Relaxed surfaces of Y5Mo2W4O26 (P-1)

Miller indices refer to the conventional cell with roughly a = 6.8 Å, b = 6.8 Å, c = 25.4 Å, alpha = 93.3°, beta = 93.5°, gamma = 111.8°. A slab's termination, or an adsorbate's site, needn't be the most stable one. Unless it was free, the lattice is the bulk crystal's, which may come from another functional.

A (1-10) slab (8 Mo, 104 O, 16 W and 20 Y atoms, net moment 4 μB), relaxed in r2SCAN+U with the first 62 atoms held:
148
Lattice="7.5803 0 0 -2.9799 24.9969 0 0 0 25.9165" pbc="T T F"
O 0.412 2.329 9.391
O 5.642 10.173 9.388
O 4.91 12.915 9.419
O -1.829 24.539 9.411
O 5.271 3.074 9.506
O 0.825 9.487 9.474
O 5.405 17.232 9.495
O -2.39 20.267 9.561
W 3.211 13.02 10.104
W -0.344 17.288 10.053
Y -0.12 20.567 10.062
W -0.131 24.425 10.1
Y 6.741 6.251 10.237
Y 3.251 16.778 10.159
W 3.464 20.262 10.17
Y -0.613 13.524 10.292
Y 3.68 23.994 10.285
Mo -0.593 9.823 10.433
Mo 6.666 2.668 10.47
O -0.178 22.798 10.843
O 3.279 14.627 10.895
O -0.592 15.709 10.959
O 3.549 21.828 11.067
O 6.218 1.109 11.265
O -0.391 4.2 11.309
O 6.436 8.295 11.267
O -0.163 11.347 11.284
O -0.064 18.53 11.335
O 3.126 0.607 11.366
O 2.915 11.835 11.356
O 3.197 18.949 11.377
O 5.148 6.023 12.039
O -2.362 24.365 12.05
O 0.828 6.442 12.081
O 5.43 13.137 12.06
O 0.927 13.624 12.132
O 1.908 16.677 12.149
O 1.155 20.772 12.107
O 2.127 23.863 12.151
O 4.796 3.144 12.349
O 1.356 9.263 12.457
O 5.065 10.345 12.521
O 0.943 2.174 12.573
Mo 1.678 22.304 12.946
Mo 1.357 15.149 12.983
Y 4.664 0.977 13.131
Y 1.378 11.448 13.124
W 4.88 4.71 13.246
Y 1.603 18.721 13.179
W 0.895 0.547 13.316
Y 5.094 8.194 13.257
W 5.133 11.952 13.312
Y 0.885 4.405 13.354
W 1.108 7.684 13.363
O 3.154 4.704 13.855
O 2.94 7.74 13.921
O -0.061 15.484 13.942
O 3.074 21.898 13.91
O 2.594 0.433 14.005
O 3.434 12.057 13.997
O 2.703 14.799 14.028
O 0.352 22.642 14.025
O 1.498 12.982 6.306
O 1.557 24.634 6.276
O 1.158 6.048 6.371
O 4.91 6.39 6.433
O 5.061 13.594 6.54
O 5.377 16.681 6.565
O -2.357 20.782 6.588
O -2.006 23.86 6.557
O 0.843 3.109 6.685
O 5.316 9.303 6.84
O 1.216 10.279 6.848
O 4.815 2.31 6.936
Mo 5.18 15.12 7.443
W 1.061 4.703 7.523
Mo -2.133 22.332 7.462
W 4.715 0.655 7.627
Y 0.903 0.976 7.587
Y 1.186 8.163 7.608
Y 5.157 11.463 7.584
W 1.328 11.909 7.614
Y -2.184 18.715 7.602
Y 4.802 4.464 7.749
W 4.967 7.68 7.656
O 3.269 8.142 8.076
O 6.456 0.435 8.242
O 2.685 4.379 8.221
O -0.409 12.079 8.24
O 6.976 4.741 8.336
O 2.97 0.819 8.387
O -0.832 7.736 8.389
O 3.076 11.69 8.361
O 3.696 15.303 8.388
O -0.628 22.097 8.357
O -0.982 14.937 8.472
O 4.056 22.533 8.53
O -0.361 18.768 8.693
O 3.487 18.621 8.757
O 1.136 6.281 9.004
O 4.867 6.288 9.066
O 1.511 13.226 9.324
O 1.941 20.537 9.261
O 1.561 24.258 9.305
O 1.237 16.825 9.352
O 6.784 0.713 14.111
O -0.473 8.146 14.064
O -0.747 11.746 14.092
O 6.403 4.434 14.155
O 3.478 18.683 14.35
O -0.371 18.69 14.412
O 1.126 6.204 14.723
O 4.857 6.35 14.659
O 4.289 2.438 14.886
O 1.747 10.034 14.944
O 4.648 9.668 15.028
O 1.595 17.236 15.027
O -2.206 24.153 15.029
O 1.392 2.874 15.059
O 5.269 13.282 15.055
O 1.369 20.23 15.08
O 1.173 12.892 15.176
O -1.92 20.592 15.194
O 1.889 24.536 15.174
O 5.075 16.829 15.34
Y 3.543 20.508 15.666
Y 2.948 6.257 15.814
W -0.564 13.062 15.803
Y 3.187 13.509 15.833
Y -0.422 16.809 15.809
W 3.377 17.292 15.759
Y -0.139 23.995 15.83
W 3.63 24.317 15.79
W -0.296 20.268 15.893
Mo 2.897 2.639 15.954
Mo 3.165 9.851 15.973
O 3.53 22.661 16.48
O -0.451 14.693 16.568
O 3.028 15.669 16.576
O -0.079 21.863 16.731
O 3.121 4.189 16.828
O 2.771 1.111 16.859
O 2.967 8.291 16.851
O 3.284 11.378 16.876
O 3.434 18.582 16.982
O -0.393 18.924 17.045
O 6.788 0.338 17.14
O -0.734 11.99 17.11

A (1-10) slab with H added as an adsorbate (1 H, 8 Mo, 104 O, 16 W and 20 Y atoms, net moment 3 μB), relaxed in r2SCAN+U with the first 51 atoms held:
149
Lattice="7.5803 0 0 -2.9799 24.9969 0 0 0 25.9165" pbc="T T F"
O 1.498 12.982 6.306
O 1.557 24.634 6.276
O 1.158 6.048 6.372
O 4.91 6.39 6.434
O 5.061 13.594 6.54
O 5.377 16.681 6.566
O -2.357 20.782 6.589
O -2.006 23.86 6.557
O 0.843 3.109 6.686
O 5.316 9.303 6.84
O 1.216 10.279 6.849
O 4.815 2.31 6.936
Mo 5.18 15.12 7.443
W 1.061 4.703 7.523
Mo -2.133 22.332 7.462
W 4.715 0.655 7.627
Y 0.903 0.976 7.587
Y 1.186 8.163 7.608
Y 5.157 11.463 7.584
W 1.328 11.909 7.614
Y -2.184 18.715 7.602
Y 4.802 4.464 7.75
W 4.967 7.68 7.656
O 3.269 8.142 8.077
O 6.456 0.435 8.242
O 2.685 4.379 8.222
O -0.409 12.079 8.24
O 6.976 4.741 8.336
O 2.97 0.819 8.388
O -0.832 7.736 8.389
O 3.076 11.69 8.361
O 3.696 15.303 8.388
O -0.628 22.097 8.357
O -0.982 14.937 8.472
O 4.056 22.533 8.531
O -0.361 18.768 8.693
O 3.487 18.621 8.758
O 1.136 6.281 9.005
O 4.867 6.288 9.066
O 1.511 13.226 9.324
O 1.941 20.537 9.262
O 1.561 24.258 9.305
O 0.412 2.329 9.391
O 5.642 10.173 9.389
O 4.91 12.915 9.419
O 1.237 16.825 9.352
O -1.829 24.539 9.411
O 5.271 3.074 9.506
O 0.825 9.487 9.475
O 5.405 17.232 9.496
O -2.39 20.267 9.561
Y -0.13 20.596 10.026
W 3.196 13.011 10.083
Y 3.254 16.737 10.132
W -0.352 17.258 10.054
W -0.117 24.442 10.083
Y 6.729 6.271 10.246
W 3.46 20.286 10.174
Y -0.61 13.519 10.281
Y 3.665 24.012 10.28
Mo -0.591 9.82 10.44
Mo 6.673 2.695 10.48
O 3.247 14.586 10.943
O -0.131 22.848 10.91
O -0.556 15.712 11.011
O 3.503 21.832 11.103
O 6.194 1.125 11.232
O 3.113 0.664 11.307
O -0.383 4.233 11.315
O 6.435 8.305 11.295
O -0.139 11.358 11.251
O 2.922 11.794 11.3
O -0.107 18.525 11.308
O 3.214 18.962 11.363
O 1.114 20.763 12.03
O 5.13 6.032 12.069
O 0.82 6.471 12.145
O 0.927 13.606 12.122
O 1.91 16.679 12.075
O 2.115 23.897 12.127
O -2.416 24.409 12.136
O 5.488 13.131 12.156
O 4.815 3.188 12.268
O 1.344 9.256 12.374
O 0.835 2.185 12.494
O 5.161 10.382 12.467
Mo 1.618 22.313 12.846
Mo 1.377 15.154 12.918
Y 4.661 1.004 13.101
Y 1.388 11.451 13.119
W 4.839 4.7 13.24
Y 1.588 18.708 13.161
Y 5.13 8.251 13.283
W 0.838 0.623 13.366
Y 0.837 4.409 13.385
W 1.131 7.749 13.376
W 5.192 11.923 13.382
O 3.093 4.733 13.821
H -1.396 18.714 13.829
O 3.005 21.91 13.82
O 2.591 0.467 13.94
O 2.983 7.748 13.9
O 3.435 12.081 13.935
O 2.754 14.803 13.926
O -0.031 15.481 13.9
O 0.286 22.654 13.931
O -0.441 8.229 14.091
O 6.72 0.791 14.157
O 6.351 4.431 14.175
O -0.681 11.716 14.157
O -0.516 18.675 14.223
O 3.524 18.718 14.281
O 4.855 6.371 14.67
O 4.27 2.494 14.824
O 1.112 6.243 14.755
O 1.758 10.011 14.898
O 1.348 2.784 14.993
O 4.678 9.786 14.98
O 1.646 17.254 14.956
O 1.332 20.214 14.978
O 5.295 13.201 15.131
O -1.944 20.68 15.132
O -2.234 24.284 15.096
O 1.847 24.554 15.133
O 1.212 12.924 15.172
O 5.104 16.847 15.273
Y 3.515 20.544 15.583
Y -0.381 16.825 15.725
W 3.408 17.318 15.7
Y 2.932 6.276 15.797
W -0.508 13.062 15.838
Y 3.208 13.568 15.78
W -0.315 20.304 15.796
Y -0.156 23.986 15.76
W 3.57 24.377 15.801
Mo 2.871 2.627 15.898
Mo 3.181 9.891 15.937
O 3.493 22.693 16.419
O -0.43 14.722 16.539
O 3.063 15.699 16.53
O -0.062 21.859 16.678
O 2.793 1.111 16.813
O 3.042 4.171 16.778
O 3.028 8.337 16.82
O 3.257 11.404 16.847
O 3.448 18.621 16.911
O -0.407 18.932 16.913
O 6.64 0.359 17.189
O -0.604 12.025 17.181

A (1-10) slab with H added as an adsorbate (1 H, 8 Mo, 104 O, 16 W and 20 Y atoms, net moment 3 μB), relaxed in r2SCAN+U with the first 51 atoms held:
149
Lattice="7.5803 0 0 -2.9799 24.9969 0 0 0 25.9165" pbc="T T F"
O 1.498 12.982 6.306
O 1.557 24.634 6.276
O 1.158 6.048 6.372
O 4.91 6.39 6.434
O 5.061 13.594 6.54
O 5.377 16.681 6.566
O -2.357 20.782 6.589
O -2.006 23.86 6.557
O 0.843 3.109 6.686
O 5.316 9.303 6.84
O 1.216 10.279 6.849
O 4.815 2.31 6.936
Mo 5.18 15.12 7.443
W 1.061 4.703 7.523
Mo -2.133 22.332 7.462
W 4.715 0.655 7.627
Y 0.903 0.976 7.587
Y 1.186 8.163 7.608
Y 5.157 11.463 7.584
W 1.328 11.909 7.614
Y -2.184 18.715 7.602
Y 4.802 4.464 7.75
W 4.967 7.68 7.656
O 3.269 8.142 8.077
O 6.456 0.435 8.242
O 2.685 4.379 8.222
O -0.409 12.079 8.24
O 6.976 4.741 8.336
O 2.97 0.819 8.388
O -0.832 7.736 8.389
O 3.076 11.69 8.361
O 3.696 15.303 8.388
O -0.628 22.097 8.357
O -0.982 14.937 8.472
O 4.056 22.533 8.531
O -0.361 18.768 8.693
O 3.487 18.621 8.758
O 1.136 6.281 9.005
O 4.867 6.288 9.066
O 1.511 13.226 9.324
O 1.941 20.537 9.262
O 1.561 24.258 9.305
O 0.412 2.329 9.391
O 5.642 10.173 9.389
O 4.91 12.915 9.419
O 1.237 16.825 9.352
O -1.829 24.539 9.411
O 5.271 3.074 9.506
O 0.825 9.487 9.475
O 5.405 17.232 9.496
O -2.39 20.267 9.561
Y -0.132 20.594 10.027
W 3.194 13.012 10.083
Y 3.254 16.734 10.135
W -0.351 17.26 10.055
W -0.115 24.443 10.084
W 3.461 20.289 10.172
Y 6.728 6.278 10.252
Y -0.617 13.517 10.278
Y 3.669 24.016 10.279
Mo -0.593 9.816 10.444
Mo 6.675 2.7 10.475
O 3.242 14.587 10.94
O -0.12 22.85 10.91
O -0.55 15.715 11.018
O 3.497 21.835 11.101
O 6.202 1.134 11.242
O -0.166 11.372 11.24
O 3.123 0.664 11.306
O -0.385 4.234 11.311
O 6.399 8.304 11.288
O 2.907 11.797 11.3
O -0.099 18.528 11.305
O 3.214 18.964 11.359
O 1.112 20.765 12.03
O 0.817 6.485 12.118
O 0.9 13.618 12.125
O 1.895 16.691 12.077
O 2.134 23.906 12.124
O -2.399 24.413 12.13
O 4.775 3.197 12.226
O 5.178 6.023 12.167
O 5.462 13.127 12.154
O 1.251 9.283 12.335
O 0.867 2.19 12.481
O 5.131 10.376 12.474
Mo 1.626 22.321 12.836
Mo 1.327 15.175 12.918
Y 4.678 1.001 13.099
Y 1.349 11.469 13.107
Y 1.594 18.728 13.127
W 4.888 4.636 13.276
W 1.097 7.775 13.348
Y 5.087 8.241 13.293
W 0.859 0.633 13.355
Y 0.881 4.429 13.362
W 5.157 11.921 13.38
O 3.005 21.904 13.815
O 2.611 0.484 13.939
O 3.158 4.806 13.881
O 2.916 7.768 13.876
O 3.398 12.093 13.931
O 2.703 14.824 13.927
O -0.076 15.501 13.907
O 0.3 22.683 13.916
O -0.477 8.226 14.094
O 6.746 0.804 14.151
O 6.415 4.311 14.15
O -0.717 11.719 14.156
O 3.474 18.712 14.296
O -0.396 18.71 14.365
O 1.062 6.231 14.732
O 4.307 2.549 14.78
O 5.015 6.408 14.856
O 1.714 10.036 14.878
O 1.388 2.816 14.978
O 4.635 9.798 14.977
O 1.586 17.27 14.965
O 1.339 20.24 15.019
O 5.258 13.203 15.133
O -2.213 24.291 15.09
O 1.87 24.573 15.126
O 1.171 12.936 15.167
O -1.947 20.625 15.152
H 5.882 6.317 15.27
O 5.066 16.86 15.318
Y 3.511 20.555 15.592
Y 2.932 6.321 15.722
W 3.365 17.34 15.71
W -0.547 13.056 15.839
Y 3.167 13.579 15.77
Y -0.424 16.82 15.764
W -0.321 20.283 15.838
Y -0.134 24.001 15.758
W 3.593 24.39 15.794
Mo 2.91 2.667 15.878
Mo 3.133 9.919 15.924
O 3.51 22.706 16.41
O 2.993 15.716 16.52
O -0.472 14.713 16.551
O -0.079 21.884 16.662
O 2.841 1.151 16.792
O 3.071 4.203 16.763
O 2.978 8.367 16.802
O 3.211 11.43 16.84
O 3.407 18.636 16.926
O -0.411 18.946 16.997
O 6.666 0.37 17.184
O -0.637 12.008 17.176

A (1-10) slab (8 Mo, 104 O, 16 W and 20 Y atoms, net moment 4 μB), relaxed in r2SCAN+U with the first 51 atoms held:
148
Lattice="7.5803 0 0 -2.9799 24.9969 0 0 0 25.9165" pbc="T T F"
O 1.498 12.982 6.306
O 1.557 24.634 6.276
O 1.158 6.048 6.372
O 4.91 6.39 6.434
O 5.061 13.594 6.54
O 5.377 16.681 6.566
O -2.357 20.782 6.589
O -2.006 23.86 6.557
O 0.843 3.109 6.686
O 5.316 9.303 6.84
O 1.216 10.279 6.849
O 4.815 2.31 6.936
Mo 5.18 15.12 7.443
W 1.061 4.703 7.523
Mo -2.133 22.332 7.462
W 4.715 0.655 7.627
Y 0.903 0.976 7.587
Y 1.186 8.163 7.608
Y 5.157 11.463 7.584
W 1.328 11.909 7.614
Y -2.184 18.715 7.602
Y 4.802 4.464 7.75
W 4.967 7.68 7.656
O 3.269 8.142 8.077
O 6.456 0.435 8.242
O 2.685 4.379 8.222
O -0.409 12.079 8.24
O 6.976 4.741 8.336
O 2.97 0.819 8.388
O -0.832 7.736 8.389
O 3.076 11.69 8.361
O 3.696 15.303 8.388
O -0.628 22.097 8.357
O -0.982 14.937 8.472
O 4.056 22.533 8.531
O -0.361 18.768 8.693
O 3.487 18.621 8.758
O 1.136 6.281 9.005
O 4.867 6.288 9.066
O 1.511 13.226 9.324
O 1.941 20.537 9.262
O 1.561 24.258 9.305
O 0.412 2.329 9.391
O 5.642 10.173 9.389
O 4.91 12.915 9.419
O 1.237 16.825 9.352
O -1.829 24.539 9.411
O 5.271 3.074 9.506
O 0.825 9.487 9.475
O 5.405 17.232 9.496
O -2.39 20.267 9.561
Y -0.132 20.595 10.027
W 3.195 13.012 10.083
Y 3.254 16.735 10.136
W -0.352 17.258 10.055
W -0.116 24.444 10.083
Y 6.728 6.272 10.246
W 3.46 20.288 10.172
Y -0.613 13.518 10.28
Y 3.666 24.016 10.28
Mo -0.592 9.819 10.44
Mo 6.673 2.696 10.48
O 3.247 14.586 10.941
O -0.123 22.849 10.91
O -0.55 15.712 11.015
O 3.498 21.833 11.102
O 6.195 1.127 11.232
O 3.116 0.665 11.306
O -0.383 4.234 11.314
O 6.431 8.306 11.294
O -0.146 11.359 11.251
O 2.914 11.796 11.3
O -0.099 18.524 11.306
O 3.213 18.961 11.358
O 1.112 20.761 12.028
O 5.129 6.032 12.07
O 0.814 6.474 12.145
O 0.911 13.61 12.126
O 1.897 16.683 12.079
O 2.125 23.903 12.127
O -2.412 24.411 12.134
O 5.479 13.13 12.157
O 4.815 3.189 12.268
O 1.333 9.259 12.372
O 0.834 2.188 12.493
O 5.145 10.382 12.463
Mo 1.618 22.318 12.838
Mo 1.336 15.165 12.922
Y 4.664 1.006 13.102
Y 1.374 11.454 13.117
Y 1.594 18.721 13.125
W 4.837 4.701 13.241
Y 5.123 8.252 13.281
W 0.84 0.625 13.364
Y 0.835 4.41 13.385
W 1.124 7.751 13.375
W 5.175 11.921 13.381
O 3.091 4.736 13.819
O 2.997 21.9 13.819
O 2.592 0.472 13.939
O 2.977 7.751 13.898
O 3.417 12.089 13.93
O 2.713 14.812 13.93
O -0.07 15.479 13.911
O 0.287 22.669 13.915
O -0.449 8.228 14.092
O 6.723 0.792 14.158
O 6.349 4.432 14.175
O -0.698 11.712 14.155
O 3.475 18.701 14.294
O -0.395 18.693 14.363
O 4.849 6.373 14.67
O 4.271 2.498 14.823
O 1.108 6.245 14.755
O 1.748 10.009 14.895
O 1.347 2.785 14.992
O 4.667 9.796 14.975
O 1.59 17.255 14.961
O 1.338 20.227 15.019
O 5.276 13.194 15.135
O -2.231 24.282 15.09
O 1.851 24.553 15.136
O 1.192 12.914 15.179
O -1.948 20.607 15.151
O 5.071 16.85 15.314
Y 3.509 20.547 15.592
W 3.37 17.329 15.705
Y 2.928 6.277 15.796
W -0.529 13.042 15.844
Y 3.185 13.569 15.774
Y -0.419 16.805 15.763
W -0.322 20.265 15.838
Y -0.154 23.979 15.759
W 3.574 24.377 15.799
Mo 2.87 2.627 15.896
Mo 3.171 9.894 15.935
O 3.506 22.691 16.416
O 3.003 15.705 16.518
O -0.454 14.698 16.556
O -0.085 21.864 16.664
O 2.794 1.112 16.812
O 3.04 4.172 16.777
O 3.023 8.34 16.817
O 3.242 11.407 16.844
O 3.409 18.623 16.923
O -0.411 18.926 16.995
O 6.648 0.357 17.188
O -0.627 11.994 17.179
